Relaxed surfaces of Hf2TiN2 (P63mc)

Miller indices refer to the conventional cell with roughly a = 3.1 Å, c = 15.1 Å. A slab's termination, or an adsorbate's site, needn't be the most stable one. Unless it was free, the lattice is the bulk crystal's, which may come from another functional.

A (10-10) slab (16 Hf, 16 N and 8 Ti atoms), relaxed in r2SCAN:
40
Lattice="3.13 0 0 0 15.2567 0 0 0 27.6497" pbc="T T F"
Hf 0 4.942 7.643
N 1.565 3.676 8.369
Hf 1.565 7.734 8.547
N 0 8.951 9.362
Ti 0 2.682 9.454
N 1.565 1.345 10.14
Hf 1.565 5.11 10.21
Ti 1.565 9.996 10.434
Hf 0 0.181 10.997
N 0 3.736 11.145
N 0 11.3 11.128
Hf 0 7.589 11.205
Hf 1.565 12.545 11.885
Ti 1.565 2.596 12.048
N 1.565 8.882 12.122
N 0 1.278 12.817
Hf 0 5.011 12.948
Ti 0 10.099 13.035
N 1.565 11.335 13.761
Hf 1.565 15.207 13.755
N 1.565 3.707 13.889
Hf 1.565 7.579 13.894
Ti 0 2.47 14.615
Hf 0 12.639 14.702
N 0 8.906 14.833
N 1.565 1.254 15.527
Ti 1.565 10.225 15.601
Hf 1.565 4.916 15.765
Hf 0 15.217 16.445
N 0 3.671 16.522
N 0 11.365 16.505
Hf 0 7.809 16.653
Ti 1.565 2.367 17.216
Hf 1.565 12.739 17.44
N 1.565 8.974 17.509
Ti 0 10.311 18.196
N 0 1.323 18.288
Hf 1.565 0.105 19.102
N 1.565 11.304 19.281
Hf 0 12.571 20.007

A (10-13) slab (20 Hf, 20 N and 10 Ti atoms), relaxed in r2SCAN with the first 17 atoms held:
50
Lattice="3.13 0 0 1.565 17.2886 0 0 0 26.6393" pbc="T T F"
Hf 3.13 9.474 11.322
Ti 1.565 15.284 11.347
N 3.13 13.771 11.564
Hf 1.565 12.188 11.744
N 1.565 4.915 11.963
N 3.13 7.438 12.284
Hf 1.565 2.906 12.94
Ti 3.13 5.577 13.34
Hf 3.13 17.056 13.315
N 1.565 15.445 13.48
Hf 1.565 8.199 13.714
Ti 3.13 14.009 13.739
N 1.565 12.496 13.956
Hf 3.13 10.913 14.136
N 3.13 3.64 14.355
N 1.565 6.163 14.676
Hf 3.13 1.631 15.332
N 3.13 9.837 7.769
Hf 1.565 5.487 8.21
Hf 1.565 2.251 8.547
N 3.13 0.72 8.639
Ti 3.13 8.128 8.635
Hf 1.565 10.687 8.705
N 1.565 15.088 9.13
Ti 3.13 16.63 9.113
Hf 3.13 13.661 9.369
N 3.13 6.123 9.555
N 1.565 8.727 9.879
Hf 3.13 4.156 10.541
Hf 3.13 1.098 10.93
Ti 1.565 6.792 10.926
N 3.13 16.764 11.098
Hf 1.565 15.812 15.747
Ti 1.565 4.332 15.75
N 3.13 14.185 15.876
Hf 3.13 6.957 16.11
Ti 1.565 12.737 16.056
N 3.13 11.209 16.309
Hf 1.565 9.604 16.48
N 1.565 2.358 16.758
N 3.13 4.976 17.092
Hf 1.565 0.445 18.019
Ti 3.13 2.984 18.012
Hf 3.13 14.329 18.023
Ti 3.13 11.417 18.302
N 1.565 12.909 18.305
Hf 1.565 5.582 18.506
N 1.565 9.961 18.732
N 3.13 1.335 18.944
Hf 3.13 8.493 18.876

A (0001) slab (4 Hf, 4 N and 2 Ti atoms), relaxed in r2SCAN with the first 4 atoms held:
10
Lattice="3.13 0 0 -1.565 2.7107 0 0 0 27.6628" pbc="T T F"
N 0 0 11.191
Hf 1.565 0.904 12.534
Hf 0 0 15.128
N 0 1.807 16.441
Hf 0 0 7.523
N 1.565 0.904 8.816
Ti 0 1.807 9.998
Ti 1.565 0.904 17.681
N 0 0 18.83
Hf 0 1.807 20.126

A (10-17) slab (28 Hf, 28 N and 14 Ti atoms), relaxed in r2SCAN with the first 26 atoms held:
70
Lattice="3.13 0 0 1.565 24.3475 0 0 0 26.8501" pbc="T T F"
N 3.13 21.649 11.354
Ti 1.565 11.304 11.465
N 1.565 9.123 11.637
Hf 1.565 6.892 11.746
Ti 1.565 23.125 11.748
N 1.565 0.2 12.075
Hf 3.13 1.746 12.556
Hf 3.13 18.01 12.596
Hf 3.13 13.568 12.839
N 3.13 11.317 12.924
N 1.565 19.536 13.053
Ti 3.13 9.191 13.164
N 3.13 7.011 13.336
Hf 3.13 4.78 13.445
Ti 3.13 21.013 13.447
N 1.565 22.435 13.773
Hf 1.565 15.897 14.294
Hf 3.13 23.981 14.254
Hf 1.565 11.455 14.538
N 1.565 9.205 14.623
N 3.13 17.424 14.751
Ti 1.565 7.079 14.862
N 1.565 4.898 15.034
Hf 1.565 2.667 15.144
Ti 1.565 18.9 15.145
N 3.13 20.322 15.472
Hf 3.13 0.067 7.657
Hf 1.565 19.642 7.761
N 1.565 17.527 7.949
N 1.565 1.496 7.971
Ti 1.565 15.505 8.348
Hf 1.565 11.373 8.379
N 1.565 13.4 8.373
Ti 3.13 2.94 8.542
N 1.565 4.393 8.643
Hf 3.13 5.836 9.191
Hf 3.13 22.157 9.153
Hf 3.13 17.795 9.439
N 3.13 15.545 9.594
N 1.565 23.766 9.641
Ti 3.13 13.435 9.802
N 3.13 11.269 9.928
Hf 3.13 9.049 10.032
Ti 1.565 0.849 10.126
N 3.13 2.301 10.41
Hf 1.565 3.885 10.909
Hf 1.565 20.127 10.883
Hf 1.565 15.678 11.211
N 1.565 13.453 11.28
Hf 3.13 13.732 15.934
Hf 1.565 21.878 16.025
Hf 3.13 9.3 16.224
N 3.13 7.09 16.397
N 1.565 15.288 16.416
Ti 3.13 4.94 16.531
N 3.13 2.813 16.73
Ti 3.13 16.806 16.763
Hf 3.13 0.613 16.936
N 1.565 18.206 17.191
Hf 3.13 19.757 17.628
Hf 1.565 11.755 17.728
Hf 1.565 7.023 17.931
Ti 1.565 2.936 17.999
N 1.565 4.976 17.952
N 3.13 13.192 18.138
N 1.565 0.693 18.343
Ti 1.565 14.699 18.314
Hf 3.13 22.968 18.578
N 3.13 16.082 18.888
Hf 1.565 17.51 19.202

A (10-11) slab (16 Hf, 16 N and 8 Ti atoms), relaxed in r2SCAN with the first 17 atoms held:
40
Lattice="3.13 0 0 1.565 15.4956 0 0 0 27.4457" pbc="T T F"
Hf 1.565 4.166 11.494
Hf 1.565 14.547 11.503
Hf 3.13 11.835 11.939
N 3.13 2.685 12.149
Ti 1.565 9.226 12.393
Ti 1.565 1.399 12.838
Hf 3.13 6.562 12.838
N 3.13 0.027 13.512
N 3.13 10.195 13.483
N 1.565 7.696 13.957
Hf 3.13 3.692 14.163
Hf 3.13 14.072 14.172
Hf 1.565 11.36 14.608
N 1.565 2.21 14.818
Ti 3.13 8.751 15.062
Ti 3.13 0.924 15.507
Hf 1.565 6.087 15.507
Hf 3.13 7.624 7.718
N 1.565 8.697 8.631
Hf 3.13 4.506 8.903
N 1.565 3.068 9.446
Ti 3.13 9.583 9.928
Hf 1.565 6.959 10.168
Ti 3.13 1.89 10.322
N 1.565 0.43 10.849
N 1.565 10.689 10.851
N 3.13 8.149 11.322
N 1.565 9.738 16.127
N 3.13 15.027 16.16
N 3.13 7.247 16.563
Hf 1.565 3.023 16.811
Hf 1.565 13.591 16.817
Hf 3.13 10.929 17.304
N 3.13 1.783 17.559
Ti 1.565 8.361 17.55
Ti 1.565 0.343 18.02
N 3.13 9.146 18.809
N 1.565 14.588 18.875
Hf 3.13 13.215 19.439
Hf 1.565 10.266 19.77

A (20-21) slab (32 Hf, 32 N and 16 Ti atoms), relaxed in r2SCAN with the first 37 atoms held:
80
Lattice="3.13 0 0 1.565 30.6336 0 0 0 28.4956" pbc="T T F"
Hf 1.565 4.614 11.771
N 1.565 26.231 11.877
Ti 3.13 17.411 12
Ti 1.565 9.733 12.225
Hf 1.565 30.153 12.225
N 3.13 3.196 12.552
N 3.13 23.782 12.566
N 1.565 16.104 12.791
Hf 3.13 7.118 12.9
Hf 3.13 27.489 12.896
Hf 1.565 19.811 13.121
N 3.13 10.794 13.227
Ti 1.565 1.975 13.35
Hf 3.13 14.716 13.575
Ti 1.565 24.93 13.575
N 1.565 8.346 13.916
N 3.13 18.393 13.902
N 3.13 0.667 14.141
Hf 1.565 12.053 14.246
Hf 3.13 22.315 14.25
Hf 3.13 4.374 14.471
N 3.13 25.991 14.577
Ti 1.565 17.172 14.7
Ti 3.13 9.493 14.925
Hf 3.13 29.913 14.925
N 1.565 2.956 15.252
N 1.565 23.543 15.266
N 3.13 15.864 15.491
Hf 1.565 6.878 15.6
Hf 1.565 27.25 15.596
Hf 3.13 19.571 15.821
N 1.565 10.554 15.927
Ti 3.13 1.735 16.05
Hf 1.565 14.477 16.275
Ti 3.13 24.69 16.275
N 3.13 8.106 16.616
N 1.565 18.153 16.602
Hf 3.13 7.672 7.689
Hf 1.565 20.177 7.85
N 1.565 8.83 8.498
N 3.13 18.835 8.463
Hf 3.13 22.918 8.943
Hf 3.13 4.71 9.156
Ti 1.565 17.75 9.455
Ti 3.13 9.814 9.691
N 1.565 3.331 9.827
N 1.565 24.07 9.863
N 3.13 16.35 10.054
Hf 1.565 7.262 10.205
Hf 3.13 20.125 10.404
N 1.565 11.044 10.5
Ti 3.13 2.239 10.805
Hf 1.565 15.126 10.845
Ti 3.13 25.07 11.04
N 3.13 8.551 11.242
N 1.565 18.665 11.222
Hf 3.13 12.211 11.43
N 1.565 0.835 11.452
Hf 1.565 22.545 11.563
N 1.565 0.413 16.822
Hf 3.13 11.862 16.975
Hf 1.565 22.252 17.01
Hf 1.565 3.947 17.16
Ti 3.13 16.856 17.226
N 1.565 25.794 17.262
Ti 1.565 9.312 17.463
Hf 1.565 29.684 17.61
N 3.13 2.782 18.014
N 3.13 23.313 18.012
N 1.565 15.666 18.218
Hf 3.13 27.089 18.328
Ti 1.565 1.394 18.603
N 3.13 10.231 18.641
Ti 1.565 24.579 18.837
Hf 3.13 14.36 18.907
Hf 1.565 11.446 19.483
N 3.13 0.234 19.568
N 3.13 25.469 20.011
Hf 3.13 29.56 20.258
Hf 1.565 26.67 20.853

A (10-19) slab (32 Hf, 32 N and 16 Ti atoms), relaxed in r2SCAN with the first 31 atoms held:
80
Lattice="3.13 0 0 1.565 28.7737 0 0 0 26.2606" pbc="T T F"
N 3.13 25.639 11.009
Hf 3.13 8.641 11.093
N 3.13 10.869 11.248
Hf 1.565 3.435 11.289
Ti 3.13 13.055 11.335
N 3.13 15.194 11.348
Hf 3.13 17.439 11.529
Ti 1.565 27.058 11.574
Hf 3.13 21.879 11.812
N 3.13 28.432 12.066
N 1.565 23.341 12.446
Hf 1.565 6.343 12.53
Hf 3.13 1.137 12.727
N 1.565 8.571 12.685
Ti 1.565 10.756 12.772
N 1.565 12.896 12.785
Hf 1.565 15.141 12.966
Ti 3.13 24.76 13.012
Hf 1.565 19.58 13.249
N 1.565 26.134 13.504
N 3.13 21.043 13.883
Hf 3.13 4.044 13.968
N 3.13 6.273 14.123
Ti 3.13 8.458 14.209
N 3.13 10.598 14.222
Hf 3.13 27.612 14.164
Hf 3.13 12.842 14.404
Ti 1.565 22.462 14.449
Hf 3.13 17.282 14.686
N 3.13 23.836 14.941
N 1.565 18.744 15.32
Hf 3.13 0.062 7.66
N 1.565 1.409 8.123
Hf 3.13 13.542 8.216
N 3.13 7.183 8.3
Hf 1.565 8.388 8.323
N 3.13 15.531 8.458
N 3.13 19.7 8.553
Hf 3.13 21.822 8.644
Ti 3.13 17.619 8.689
Ti 3.13 2.776 8.854
Hf 3.13 26.411 8.967
N 1.565 4.186 9.135
N 1.565 27.931 9.568
Hf 3.13 5.632 9.68
Hf 1.565 11.071 9.73
N 1.565 13.225 9.754
Ti 1.565 15.382 9.91
N 1.565 17.506 9.93
Hf 1.565 19.758 10.051
Ti 1.565 0.526 10.195
Hf 1.565 24.134 10.358
N 3.13 1.952 10.654
Hf 1.565 1.779 15.333
N 1.565 3.992 15.505
Ti 1.565 6.162 15.648
N 1.565 8.282 15.723
Hf 1.565 25.332 15.682
Hf 1.565 10.528 15.799
Ti 3.13 20.194 15.813
Hf 1.565 14.962 16.073
N 1.565 21.562 16.41
N 3.13 16.462 16.749
N 3.13 1.715 16.95
Hf 1.565 28.289 16.88
Ti 3.13 3.84 17.032
Hf 3.13 23.049 17.021
N 3.13 6.01 17.139
Ti 1.565 17.955 17.243
Hf 3.13 8.211 17.302
Hf 3.13 12.712 17.601
N 3.13 19.283 17.85
Ti 1.565 1.666 18.22
N 1.565 14.145 18.21
Hf 1.565 20.673 18.344
Hf 3.13 26.14 18.315
N 3.13 28.233 18.308
N 1.565 3.704 18.421
Ti 3.13 15.517 18.467
Hf 1.565 5.741 18.66

A (10-15) slab (24 Hf, 24 N and 12 Ti atoms), relaxed in r2SCAN with the first 22 atoms held:
60
Lattice="3.13 0 0 1.565 20.4073 0 0 0 26.7345" pbc="T T F"
Hf 1.565 0.302 11.128
N 3.13 4.861 11.553
Ti 3.13 2.805 12.143
Hf 1.565 9.605 12.142
N 3.13 11.187 12.338
Ti 1.565 12.708 12.481
N 3.13 14.165 12.566
N 3.13 0.683 12.676
Hf 1.565 15.769 12.783
Hf 1.565 5.266 13.121
Hf 1.565 18.909 13.155
N 1.565 3.061 13.58
Ti 1.565 1.004 14.17
Hf 3.13 7.805 14.168
N 1.565 9.387 14.365
Ti 3.13 10.908 14.507
N 1.565 12.364 14.593
N 3.13 19.29 14.702
Hf 3.13 13.969 14.81
Hf 3.13 3.465 15.148
Hf 3.13 17.109 15.181
N 3.13 1.261 15.606
N 3.13 8.036 7.637
Hf 1.565 13.303 8.223
N 3.13 14.765 8.291
Ti 3.13 6.232 8.377
N 3.13 17.751 8.471
Ti 1.565 16.288 8.615
N 3.13 4.227 8.741
Hf 1.565 8.787 8.684
Hf 1.565 19.266 8.734
Hf 3.13 2.19 9.099
N 1.565 6.658 9.567
Ti 1.565 4.543 10.148
Hf 3.13 11.388 10.122
N 1.565 13.004 10.304
Ti 3.13 14.483 10.523
N 1.565 2.459 10.582
N 1.565 15.982 10.565
Hf 3.13 17.622 10.793
Hf 3.13 7.061 11.118
Hf 1.565 5.96 16.155
Ti 1.565 19.609 16.209
N 3.13 7.58 16.361
Ti 1.565 9.122 16.457
N 3.13 10.563 16.623
N 1.565 17.463 16.732
Hf 1.565 12.203 16.889
Hf 1.565 1.672 17.157
Hf 1.565 15.298 17.209
N 3.13 19.859 17.648
Ti 3.13 17.643 18.149
Hf 3.13 4.335 18.263
Ti 3.13 7.344 18.34
N 1.565 5.82 18.421
N 3.13 15.628 18.625
N 1.565 8.809 18.679
Hf 3.13 10.285 18.767
Hf 1.565 20.139 19.044
Hf 3.13 13.6 19.198
